Relaxed surfaces of HgMg2F6 (C2/m)

Miller indices refer to the conventional cell with roughly a = 10.0 Å, b = 3.8 Å, c = 7.1 Å, beta = 117.1°. A slab's termination, or an adsorbate's site, needn't be the most stable one. Unless it was free, the lattice is the bulk crystal's, which may come from another functional.

A (110) slab (18 F, 3 Hg and 6 Mg atoms), relaxed in r2SCAN:
27
Lattice="5.3547 0 0 -2.3408 6.4091 0 0 0 23.8072" pbc="T T F"
F 2.823 3.526 7.302
F -1.877 6.388 7.462
Mg -1.114 4.656 7.91
F -0.097 2.944 8.293
F 0.698 5.276 8.252
Hg 4.18 0.903 8.49
Mg 1.664 3.559 8.846
F 2.426 1.811 9.459
F 3.236 4.681 9.552
F 1.157 3.919 10.766
F 4.379 0.378 10.886
Mg 2.765 5.035 11.396
Hg 2.604 1.294 11.904
F 3.674 3.313 11.927
F -0.807 5.683 11.88
Mg 0.101 3.961 12.411
F 0.829 2.209 12.922
F 1.71 5.077 13.042
F 2.782 0.776 14.349
F -0.369 4.315 14.255
Mg 1.203 5.437 14.961
Hg 1.027 1.685 15.317
F 2.964 6.052 15.514
F 2.169 3.72 15.556
Mg -1.374 4.341 15.897
F -0.611 2.608 16.346
F 0.044 5.47 16.506

A (001) slab (12 F, 2 Hg and 4 Mg atoms), relaxed in r2SCAN with the first 8 atoms held:
18
Lattice="3.8379 0 0 -1.919 4.999 0 0 0 25.7171" pbc="T T F"
F 1.919 1.147 10.722
Hg 0 0 11.488
F 0 3.852 12.253
F 0 1.161 13.464
Mg 0 3.04 14.035
F 1.919 3.409 14.184
F 0 4.818 15.095
Mg 0 0.188 15.244
F 1.919 2.912 7.231
F 1.919 0.106 7.787
Mg 1.919 4.661 7.892
F 0 1.442 8.797
Mg 1.919 1.887 8.882
F 1.918 3.733 9.608
F -0.034 2.052 15.797
F 1.941 4.428 17.074
Hg -0.411 3.225 17.862
F 1.191 2.341 18.703

A (10-1) slab (18 F, 3 Hg and 6 Mg atoms), relaxed in r2SCAN:
27
Lattice="3.8379 0 0 0 9.2502 0 0 0 23.4722" pbc="T T F"
F 0 1.364 7.195
F 1.919 8.36 7.518
Mg 0 8.83 7.856
F 0 4.394 8.073
Hg 1.919 5.743 8.432
F 0 6.965 8.588
Mg 0 2.476 8.743
F 1.919 2.706 9.125
F 0 0.542 9.56
F 1.919 5.13 10.611
F 0 3.04 10.763
Mg 1.919 3.176 11.132
F 1.919 7.851 11.527
Hg 0 0 11.736
F 1.919 1.399 11.945
Mg 1.919 6.074 12.34
F 0 6.21 12.71
F 1.919 4.12 12.861
F 0 8.709 13.912
F 1.919 6.544 14.347
Mg 0 6.774 14.729
F 0 2.285 14.884
Hg 1.919 3.507 15.04
F 0 4.856 15.399
Mg 0 0.42 15.616
F 1.919 0.89 15.954
F 0 7.886 16.277

A (11-2) slab (24 F, 4 Hg and 8 Mg atoms), relaxed in r2SCAN:
36
Lattice="5.3547 0 0 0.4101 8.709 0 0 0 24.3915" pbc="T T F"
F 5.385 4.819 7.216
F 2.622 3.645 7.409
F 5.018 1.841 7.456
Mg 4.328 3.578 8.21
Mg 1.604 4.994 8.248
Hg 0.092 0.057 8.305
F 1.116 6.867 8.804
F 3.358 5.218 9.208
F 0.574 4.05 9.594
F 3.932 2.464 9.836
F 4.071 8.329 9.858
F 1.175 1.276 10.039
Mg 2.913 1.142 10.874
Hg 4.339 6.211 10.876
Mg 0.226 2.738 11.015
F 1.977 2.653 11.966
F 4.524 1.437 12.086
F 4.874 4.224 12.067
F 2.529 5.777 12.324
F 2.879 8.564 12.306
F 5.426 7.349 12.425
Mg 1.822 7.263 13.377
Mg 4.08 0.15 13.518
Hg 3.064 3.79 13.515
F 0.464 0.016 14.352
F 3.332 1.672 14.534
F 3.472 7.537 14.555
F 1.475 5.951 14.798
F 4.045 4.783 15.184
F 0.932 3.134 15.588
Hg 1.546 1.236 16.087
Mg 0.444 5.007 16.144
Mg 3.075 6.423 16.182
F 2.385 8.16 16.936
F 4.781 6.356 16.982
F 2.019 5.182 17.176

A (001) slab (18 F, 3 Hg and 6 Mg atoms), relaxed in r2SCAN with the first 11 atoms held:
27
Lattice="3.8379 0 0 -1.919 4.999 0 0 0 32.0209" pbc="T T F"
F 0 3.852 12.253
F 0 1.161 13.464
Mg 0 3.04 14.035
F 1.919 3.409 14.184
F 0 4.818 15.095
Mg 0 0.188 15.244
F 0 2.067 15.815
F 1.919 4.376 17.026
Hg 0 3.228 17.792
F 1.919 2.081 18.557
F 0 4.389 19.768
F 1.919 2.918 7.196
F 1.919 0.099 7.752
Mg 1.919 4.656 7.878
F 0 1.45 8.751
Mg 1.919 1.881 8.828
F 1.919 3.717 9.599
F 1.919 1.044 10.622
Hg 1.919 4.994 11.496
Mg 1.914 1.274 20.352
F -0.006 1.661 20.492
F 1.916 3.051 21.429
Mg -0.004 3.44 21.525
F 1.879 0.294 22.094
F 0.017 2.683 23.369
Hg 1.504 1.501 24.161
F 3.086 0.605 25.01
